Relaxed structures from a DFT study of the etch step (*O)3Si(OH) + FNO(g) → (*O)3SiF + OH(NO)(g) (FNO replacing OH) on α-cristobalite SiO2(101) with 4.9 single silanols per nm²

They can include metastable forms and reference structures, such as a clean host or a free molecule. Learned potentials proposed many of the starting structures, and made any amorphous part.

A slab (FH16NO65Si32), relaxed in r2SCAN+rVV10 with the first 40 atoms held:
115
Lattice="12.8567 0 0 -2.0524 12.6918 0 0 0 25" pbc="T T F"
H 7.08 2.814 6
H 3.353 5.987 6
H -0.375 9.16 6
H 8.755 12.333 6
H 1.73 0.184 6.474
H 10.859 3.357 6.474
H 7.132 6.53 6.474
H 3.405 9.703 6.474
O 5.86 1.102 7.332
O 2.133 4.275 7.332
O 11.262 7.448 7.332
O 7.535 10.621 7.332
Si 6.589 2.542 7.355
Si 2.862 5.715 7.355
Si -0.866 8.888 7.355
Si 8.264 12.061 7.355
Si 2.254 0.295 7.843
O 9.267 0.518 7.774
Si 11.383 3.467 7.843
O 5.539 3.691 7.774
Si 7.656 6.64 7.843
O 1.812 6.864 7.774
Si 3.929 9.813 7.843
O 10.941 10.037 7.774
O 0 2.816 7.898
O 9.129 5.989 7.898
O 5.402 9.162 7.898
O 1.675 12.335 7.898
Si 5.232 0.017 8.345
O 2.383 1.84 8.29
Si 1.505 3.19 8.345
O 11.512 5.013 8.29
Si 10.634 6.363 8.345
O 7.785 8.186 8.29
Si 6.907 9.536 8.345
O 4.058 11.358 8.29
O 7.806 2.577 8.414
O 4.078 5.75 8.414
O 0.351 8.923 8.414
O 9.481 12.096 8.414
Si 9.108 1.72 8.851
O 10.408 2.678 8.864
Si 5.378 4.894 8.855
O 6.681 5.848 8.863
Si 1.649 8.065 8.855
O 2.953 9.02 8.863
Si 10.775 11.236 8.851
O -0.774 12.187 8.866
O 5.228 0.618 9.849
O 1.53 3.841 9.816
O 10.667 7.011 9.819
O 6.944 10.181 9.819
O 10.523 10.66 10.336
O 8.937 1.153 10.355
O 5.199 4.335 10.363
O 1.458 7.493 10.354
O 0.138 2.131 11.234
O 9.213 5.335 11.215
O 5.468 8.518 11.212
Si 4.604 0.406 11.324
Si 0.874 3.574 11.26
Si 9.995 6.754 11.255
Si 6.269 9.925 11.253
O 1.752 11.695 11.379
O -0.177 4.754 11.598
O 8.966 7.949 11.593
O 5.257 11.139 11.583
O 3.623 1.638 11.677
Si 9.433 1.371 11.883
Si 5.678 4.556 11.897
Si 1.925 7.693 11.895
Si 11.047 10.828 11.859
O -0.349 10.165 11.986
O 10.904 0.767 12.134
O 7.149 3.943 12.147
O 3.406 7.093 12.125
O 9.529 2.935 12.269
O 5.795 6.123 12.274
O 2.028 9.249 12.302
O -1.657 12.387 12.256
O 5.796 0.411 12.426
Si 12.463 1.097 12.374
O 2.042 3.636 12.372
Si 8.699 4.313 12.369
O 11.15 6.762 12.387
Si 4.945 7.493 12.362
O 7.42 9.933 12.387
Si 1.145 10.602 12.419
Si -0.392 5.886 12.739
Si 8.737 9.065 12.747
Si 5.085 12.255 12.74
O 8.383 0.586 12.833
Si 3.357 2.791 12.79
O 0.887 6.869 12.828
O 10.008 10.058 12.835
O 4.635 3.784 12.86
O -0.151 1.781 13.833
O 8.936 5.015 13.825
O 5.15 8.22 13.811
O 1.089 11.156 13.927
H 9.85 4.991 14.145
H 6.057 8.214 14.15
H 0.759 1.748 14.165
O 2.962 2.166 14.228
O -0.754 5.165 14.156
O 8.381 8.329 14.156
H 4.808 10.561 14.188
O 4.943 11.518 14.189
H -0.377 4.292 14.315
H 8.703 7.428 14.274
H 1.757 11.715 14.345
H 3.552 1.529 14.667
F 4.519 0.31 15.419
N 6.166 0.649 15.698
O 6.43 0.307 16.714

A slab (FH16NO65Si32), relaxed in r2SCAN+rVV10 with the first 40 atoms held:
115
Lattice="12.8567 0 0 -2.0524 12.6918 0 0 0 25" pbc="T T F"
H 7.08 2.814 6
H 3.353 5.987 6
H -0.375 9.16 6
H 8.755 12.333 6
H 1.73 0.184 6.474
H 10.859 3.357 6.474
H 7.132 6.53 6.474
H 3.405 9.703 6.474
O 5.86 1.102 7.332
O 2.133 4.275 7.332
O 11.262 7.448 7.332
O 7.535 10.621 7.332
Si 6.589 2.542 7.355
Si 2.862 5.715 7.355
Si -0.866 8.888 7.355
Si 8.264 12.061 7.355
Si 2.254 0.295 7.843
O 9.267 0.518 7.774
Si 11.383 3.467 7.843
O 5.539 3.691 7.774
Si 7.656 6.64 7.843
O 1.812 6.864 7.774
Si 3.929 9.813 7.843
O 10.941 10.037 7.774
O 0 2.816 7.898
O 9.129 5.989 7.898
O 5.402 9.162 7.898
O 1.675 12.335 7.898
Si 5.232 0.017 8.345
O 2.383 1.84 8.29
Si 1.505 3.19 8.345
O 11.512 5.013 8.29
Si 10.634 6.363 8.345
O 7.785 8.186 8.29
Si 6.907 9.536 8.345
O 4.058 11.358 8.29
O 7.806 2.577 8.414
O 4.078 5.75 8.414
O 0.351 8.923 8.414
O 9.481 12.096 8.414
Si 10.774 11.238 8.849
Si 9.106 1.719 8.852
O 10.408 2.676 8.863
Si 5.379 4.893 8.854
O 6.681 5.848 8.863
Si 1.65 8.067 8.857
O 2.954 9.02 8.864
O -0.773 12.187 8.866
O 5.264 0.622 9.84
O 1.533 3.812 9.833
O 10.667 7.007 9.821
O 6.93 10.182 9.82
O 10.514 10.671 10.337
O 8.924 1.149 10.352
O 5.194 4.331 10.358
O 1.454 7.518 10.366
O 0.096 2.112 11.235
O 9.221 5.316 11.211
O 5.478 8.504 11.217
Si 4.606 0.387 11.292
Si 0.871 3.535 11.274
Si 9.997 6.737 11.257
Si 6.264 9.921 11.261
O 1.729 11.683 11.289
O 3.61 1.62 11.605
O -0.152 4.737 11.619
O 8.967 7.929 11.601
O 5.245 11.122 11.612
Si 9.403 1.353 11.886
Si 5.673 4.54 11.893
Si 1.92 7.703 11.908
Si 11.037 10.825 11.859
O -0.351 10.177 11.975
O 10.871 0.727 12.127
O 7.147 3.934 12.131
O 3.402 7.107 12.128
O 9.525 2.917 12.272
O 5.777 6.104 12.282
O 2.011 9.257 12.348
O -1.668 12.381 12.287
O 5.758 0.379 12.427
Si 12.421 1.08 12.375
O 2.019 3.531 12.414
Si 8.697 4.298 12.366
O 11.158 6.744 12.383
Si 4.947 7.485 12.368
O 7.428 9.926 12.382
Si 1.151 10.622 12.375
Si -0.384 5.876 12.749
Si 8.735 9.05 12.748
O 8.346 0.584 12.83
Si 3.379 2.726 12.77
O 4.626 3.753 12.841
O 0.887 6.87 12.835
O 10.013 10.039 12.835
Si 5.054 12.242 12.771
O -0.219 1.771 13.838
O 8.926 5.009 13.817
O 5.153 8.207 13.817
O 1.256 11.247 13.869
H 1.03 12.175 13.988
H 0.674 1.722 14.202
O 3.095 1.983 14.183
H 9.829 4.965 14.161
O -0.745 5.167 14.171
H 6.057 8.197 14.162
O 8.382 8.323 14.161
H 4.776 10.56 14.199
O 4.919 11.515 14.221
H -0.376 4.292 14.332
H 8.698 7.421 14.283
H 3.859 1.795 14.766
F 5.197 1.39 15.673
N 3.33 12.502 16.148
O 4.128 12.452 16.915

A slab (FH16NO65Si32), relaxed in r2SCAN+rVV10 with the first 40 atoms held:
115
Lattice="12.8567 0 0 -2.0524 12.6918 0 0 0 25" pbc="T T F"
H 7.08 2.814 6
H 3.353 5.987 6
H -0.375 9.16 6
H 8.755 12.333 6
H 1.73 0.184 6.474
H 10.859 3.357 6.474
H 7.132 6.53 6.474
H 3.405 9.703 6.474
O 5.86 1.102 7.332
O 2.133 4.275 7.332
O 11.262 7.448 7.332
O 7.535 10.621 7.332
Si 6.589 2.542 7.355
Si 2.862 5.715 7.355
Si -0.866 8.888 7.355
Si 8.264 12.061 7.355
Si 2.254 0.295 7.843
O 9.267 0.518 7.774
Si 11.383 3.467 7.843
O 5.539 3.691 7.774
Si 7.656 6.64 7.843
O 1.812 6.864 7.774
Si 3.929 9.813 7.843
O 10.941 10.037 7.774
O 0 2.816 7.898
O 9.129 5.989 7.898
O 5.402 9.162 7.898
O 1.675 12.335 7.898
Si 5.232 0.017 8.345
O 2.383 1.84 8.29
Si 1.505 3.19 8.345
O 11.512 5.013 8.29
Si 10.634 6.363 8.345
O 7.785 8.186 8.29
Si 6.907 9.536 8.345
O 4.058 11.358 8.29
O 7.806 2.577 8.414
O 4.078 5.75 8.414
O 0.351 8.923 8.414
O 9.481 12.096 8.414
Si 10.774 11.238 8.849
Si 9.107 1.72 8.853
O 10.408 2.676 8.863
Si 5.378 4.893 8.855
O 6.681 5.847 8.863
Si 1.65 8.067 8.857
O 2.954 9.02 8.863
O -0.774 12.186 8.866
O 5.261 0.624 9.84
O 1.532 3.814 9.832
O 10.666 7.006 9.821
O 6.935 10.179 9.821
O 10.512 10.675 10.339
O 8.925 1.153 10.354
O 5.191 4.334 10.36
O 1.456 7.522 10.368
O 0.094 2.113 11.232
O 9.214 5.317 11.21
O 5.47 8.507 11.217
Si 4.602 0.388 11.291
Si 0.867 3.538 11.271
Si 9.992 6.737 11.256
Si 6.261 9.923 11.257
O 1.722 11.685 11.283
O 3.607 1.621 11.608
O -0.158 4.74 11.612
O 8.963 7.932 11.594
O 5.245 11.128 11.596
Si 9.396 1.357 11.891
Si 5.665 4.543 11.897
Si 1.913 7.708 11.914
Si 11.028 10.83 11.862
O -0.36 10.184 11.983
O 10.866 0.738 12.138
O 7.139 3.938 12.138
O 3.395 7.117 12.143
O 9.514 2.92 12.279
O 5.768 6.108 12.287
O -1.677 12.385 12.294
O 5.753 0.375 12.426
Si 12.418 1.088 12.378
O 2.013 3.538 12.41
Si 8.689 4.303 12.369
O 11.15 6.744 12.384
Si 4.942 7.492 12.372
O 2.001 9.261 12.357
O 7.419 9.924 12.385
Si 1.143 10.627 12.374
Si -0.391 5.874 12.747
Si 8.729 9.048 12.746
O 8.338 0.581 12.83
Si 3.37 2.729 12.769
O 4.618 3.755 12.844
O 0.879 6.871 12.836
O 10.004 10.041 12.836
Si 5.048 12.236 12.766
O -0.213 1.788 13.836
O 8.919 5.023 13.816
O 5.158 8.218 13.82
O 1.25 11.268 13.864
H 0.974 12.185 13.97
H 0.686 1.754 14.188
O 3.065 1.988 14.181
H 9.822 4.975 14.162
O -0.747 5.156 14.166
H 6.064 8.204 14.16
O 8.376 8.311 14.154
H 4.848 10.519 14.169
O 4.902 11.483 14.199
H -0.404 4.266 14.305
H 8.68 7.402 14.263
H 3.819 1.741 14.755
F 5.143 1.21 15.611
N 3.607 12.469 16.28
O 2.757 11.762 16.353

A slab (FH16NO65Si32), relaxed in r2SCAN+rVV10 with the first 40 atoms held:
115
Lattice="12.8567 0 0 -2.0524 12.6918 0 0 0 25" pbc="T T F"
H 7.08 2.814 6
H 3.353 5.987 6
H -0.375 9.16 6
H 8.755 12.333 6
H 1.73 0.184 6.474
H 10.859 3.357 6.474
H 7.132 6.53 6.474
H 3.405 9.703 6.474
O 5.86 1.102 7.332
O 2.133 4.275 7.332
O 11.262 7.448 7.332
O 7.535 10.621 7.332
Si 6.589 2.542 7.355
Si 2.862 5.715 7.355
Si -0.866 8.888 7.355
Si 8.264 12.061 7.355
Si 2.254 0.295 7.843
O 9.267 0.518 7.774
Si 11.383 3.467 7.843
O 5.539 3.691 7.774
Si 7.656 6.64 7.843
O 1.812 6.864 7.774
Si 3.929 9.813 7.843
O 10.941 10.037 7.774
O 0 2.816 7.898
O 9.129 5.989 7.898
O 5.402 9.162 7.898
O 1.675 12.335 7.898
Si 5.232 0.017 8.345
O 2.383 1.84 8.29
Si 1.505 3.19 8.345
O 11.512 5.013 8.29
Si 10.634 6.363 8.345
O 7.785 8.186 8.29
Si 6.907 9.536 8.345
O 4.058 11.358 8.29
O 7.806 2.577 8.414
O 4.078 5.75 8.414
O 0.351 8.923 8.414
O 9.481 12.096 8.414
Si 9.108 1.72 8.851
O 10.408 2.678 8.864
Si 5.379 4.894 8.855
O 6.681 5.848 8.863
Si 1.65 8.065 8.855
O 2.953 9.021 8.863
Si 10.775 11.236 8.85
O -0.774 12.187 8.865
O 5.23 0.62 9.848
O 1.528 3.84 9.817
O 10.664 7.01 9.82
O 6.944 10.183 9.818
O 10.526 10.657 10.335
O 8.937 1.148 10.353
O 5.203 4.334 10.363
O 1.459 7.494 10.354
O 0.126 2.142 11.24
O 9.208 5.342 11.224
O 5.469 8.521 11.213
Si 4.602 0.409 11.321
Si 0.871 3.58 11.262
Si 9.992 6.759 11.258
Si 6.268 9.929 11.252
O 1.746 11.7 11.371
O -0.173 4.766 11.599
O 8.967 7.958 11.597
O 5.254 11.142 11.58
O 3.622 1.644 11.673
Si 9.431 1.369 11.881
Si 5.679 4.557 11.897
Si 1.927 7.698 11.893
Si 11.05 10.832 11.856
O -0.349 10.166 11.991
O 10.901 0.762 12.136
O 3.407 7.096 12.125
O 7.148 3.941 12.154
O -1.653 12.393 12.243
O 9.531 2.934 12.258
O 5.797 6.125 12.272
O 2.034 9.256 12.295
O 5.79 0.41 12.427
Si 12.46 1.097 12.374
O 2.038 3.635 12.375
Si 8.699 4.311 12.373
O 11.149 6.769 12.389
Si 4.947 7.494 12.361
O 7.418 9.941 12.387
Si 1.147 10.607 12.416
Si -0.39 5.897 12.74
Si 8.737 9.076 12.747
Si 5.082 12.257 12.738
O 8.377 0.591 12.831
Si 3.356 2.794 12.789
O 0.888 6.882 12.829
O 10.008 10.069 12.835
O 4.632 3.789 12.859
O -0.153 1.768 13.839
O 8.941 4.998 13.834
O 5.151 8.219 13.812
O 1.099 11.163 13.923
H 9.857 4.975 14.149
H 0.756 1.732 14.17
O 2.967 2.165 14.227
O -0.752 5.18 14.159
H 6.057 8.214 14.151
O 8.379 8.349 14.16
H 4.809 10.56 14.182
O 4.943 11.517 14.187
H -0.347 4.324 14.338
H 8.73 7.462 14.302
H 1.776 11.716 14.335
H 3.567 1.538 14.667
F 4.543 0.324 15.42
N 6.189 0.633 15.722
O 6.438 0.257 16.729

A slab (FH15O63Si32), relaxed in r2SCAN+rVV10 with the first 40 atoms held:
111
Lattice="12.8567 0 0 -2.0524 12.6918 0 0 0 25" pbc="T T F"
H 7.08 2.814 6
H 3.353 5.987 6
H -0.375 9.16 6
H 8.755 12.333 6
H 1.73 0.184 6.474
H 10.859 3.357 6.474
H 7.132 6.53 6.474
H 3.405 9.703 6.474
O 5.86 1.102 7.332
O 2.133 4.275 7.332
O 11.262 7.448 7.332
O 7.535 10.621 7.332
Si 6.589 2.542 7.355
Si 2.862 5.715 7.355
Si -0.866 8.888 7.355
Si 8.264 12.061 7.355
Si 2.254 0.295 7.843
O 9.267 0.518 7.774
Si 11.383 3.467 7.843
O 5.539 3.691 7.774
Si 7.656 6.64 7.843
O 1.812 6.864 7.774
Si 3.929 9.813 7.843
O 10.941 10.037 7.774
O 0 2.816 7.898
O 9.129 5.989 7.898
O 5.402 9.162 7.898
O 1.675 12.335 7.898
Si 5.232 0.017 8.345
O 2.383 1.84 8.29
Si 1.505 3.19 8.345
O 11.512 5.013 8.29
Si 10.634 6.363 8.345
O 7.785 8.186 8.29
Si 6.907 9.536 8.345
O 4.058 11.358 8.29
O 7.806 2.577 8.414
O 4.078 5.75 8.414
O 0.351 8.923 8.414
O 9.481 12.096 8.414
Si 9.109 1.722 8.848
O 10.409 2.678 8.863
Si 5.378 4.891 8.853
O 6.679 5.848 8.863
Si 1.649 8.065 8.854
O 2.952 9.02 8.865
Si 10.777 11.237 8.85
O -0.773 12.189 8.865
O 5.258 0.63 9.838
O 1.538 3.836 9.821
O 10.67 7.015 9.817
O 6.903 10.165 9.834
O 8.941 1.152 10.35
O 5.195 4.302 10.347
O 10.545 10.665 10.341
O 1.442 7.498 10.353
O 0.14 2.13 11.231
O 9.195 5.354 11.203
Si 4.606 0.398 11.292
Si 0.883 3.568 11.265
Si 9.993 6.761 11.253
O 5.476 8.527 11.312
Si 6.275 9.933 11.302
O 1.761 11.678 11.298
O 3.593 1.611 11.618
O -0.163 4.749 11.607
O 8.981 7.967 11.593
O 5.277 11.155 11.666
Si 9.447 1.392 11.87
Si 5.682 4.52 11.879
Si 1.93 7.667 11.888
Si 11.066 10.839 11.863
O -0.323 10.19 12.009
O 10.907 0.762 12.123
O 7.158 3.908 12.116
O 3.402 7.047 12.084
O 9.566 2.959 12.233
O 5.794 6.085 12.239
Si 8.698 4.315 12.35
O 2.036 9.224 12.318
O -1.642 12.398 12.264
O 5.772 0.427 12.416
Si 12.462 1.101 12.372
O 2.046 3.609 12.389
O 11.152 6.754 12.382
Si 4.934 7.445 12.399
O 7.459 9.955 12.4
Si 1.197 10.6 12.365
Si -0.394 5.881 12.745
O 8.383 0.642 12.827
Si 3.364 2.746 12.754
O 4.641 3.732 12.836
O 0.885 6.866 12.833
Si 8.764 9.073 12.761
O 10.042 10.063 12.843
Si 5.082 12.325 12.758
O -0.165 1.788 13.832
O 8.916 5.014 13.808
O 1.345 11.323 13.819
O 5.04 8.039 13.898
H 0.741 1.754 14.169
O 3.006 2.036 14.176
H 9.815 4.965 14.161
O -0.757 5.17 14.164
H 5.913 8.246 14.249
O 8.446 8.339 14.173
F 4.919 11.692 14.19
H -0.376 4.303 14.34
H 8.701 7.414 14.264
H 3.451 1.208 14.382
H 1.472 10.762 14.587

A slab (FH15O63Si32), relaxed in r2SCAN+rVV10 with the first 40 atoms held:
111
Lattice="12.8567 0 0 -2.0524 12.6918 0 0 0 25" pbc="T T F"
H 7.08 2.814 6
H 3.353 5.987 6
H -0.375 9.16 6
H 8.755 12.333 6
H 1.73 0.184 6.474
H 10.859 3.357 6.474
H 7.132 6.53 6.474
H 3.405 9.703 6.474
O 5.86 1.102 7.332
O 2.133 4.275 7.332
O 11.262 7.448 7.332
O 7.535 10.621 7.332
Si 6.589 2.542 7.355
Si 2.862 5.715 7.355
Si -0.866 8.888 7.355
Si 8.264 12.061 7.355
Si 2.254 0.295 7.843
O 9.267 0.518 7.774
Si 11.383 3.467 7.843
O 5.539 3.691 7.774
Si 7.656 6.64 7.843
O 1.812 6.864 7.774
Si 3.929 9.813 7.843
O 10.941 10.037 7.774
O 0 2.816 7.898
O 9.129 5.989 7.898
O 5.402 9.162 7.898
O 1.675 12.335 7.898
Si 5.232 0.017 8.345
O 2.383 1.84 8.29
Si 1.505 3.19 8.345
O 11.512 5.013 8.29
Si 10.634 6.363 8.345
O 7.785 8.186 8.29
Si 6.907 9.536 8.345
O 4.058 11.358 8.29
O 7.806 2.577 8.414
O 4.078 5.75 8.414
O 0.351 8.923 8.414
O 9.481 12.096 8.414
Si 9.104 1.721 8.841
Si 5.38 4.892 8.85
O 10.41 2.672 8.865
O 6.68 5.85 8.863
Si 1.65 8.065 8.859
O 2.953 9.02 8.863
Si 10.775 11.238 8.851
O -0.774 12.189 8.866
O 5.265 0.634 9.836
O 1.545 3.799 9.84
O 10.677 7.015 9.818
O 6.911 10.176 9.828
O 8.884 1.139 10.329
O 5.215 4.292 10.34
O 10.532 10.681 10.346
O 1.463 7.505 10.363
O 9.259 5.317 11.208
Si 4.623 0.391 11.292
O 0.136 2.128 11.295
Si 0.919 3.546 11.302
Si 10.024 6.742 11.261
O 5.496 8.524 11.291
Si 6.289 9.931 11.295
O 1.778 11.676 11.301
O 3.606 1.604 11.623
O -0.105 4.745 11.641
O 8.99 7.925 11.618
O 5.286 11.141 11.674
Si 9.442 1.345 11.83
Si 5.733 4.525 11.858
Si 1.958 7.689 11.9
Si 11.074 10.819 11.864
O 10.893 0.659 11.978
O -0.31 10.183 11.96
O 7.203 3.901 12.099
O 3.431 7.064 12.096
O 9.606 2.904 12.208
O 5.837 6.09 12.206
Si 8.753 4.271 12.342
O 2.051 9.243 12.326
O -1.654 12.37 12.325
O 5.791 0.422 12.414
Si 12.412 1.056 12.355
O 2.085 3.554 12.426
O 11.189 6.748 12.382
Si 4.971 7.445 12.389
O 7.48 9.946 12.386
Si 1.195 10.608 12.381
O 8.403 0.619 12.829
Si 3.44 2.737 12.767
O 4.695 3.752 12.831
Si -0.35 5.891 12.761
O 0.923 6.877 12.846
Si 8.771 9.054 12.762
O 10.064 10.023 12.845
Si 5.091 12.31 12.766
O 12.537 1.781 13.812
O 8.976 4.935 13.813
O 5.122 8.027 13.888
O 1.284 11.218 13.876
H 1.166 12.163 14.017
H 9.886 4.916 14.142
O 3.288 1.971 14.197
O -0.723 5.189 14.185
H 6.009 8.208 14.22
O 8.415 8.352 14.184
F 4.935 11.691 14.202
H -0.283 4.356 14.387
H 8.765 7.472 14.351
H 12.537 1.221 14.59
H 3.861 2.255 14.911
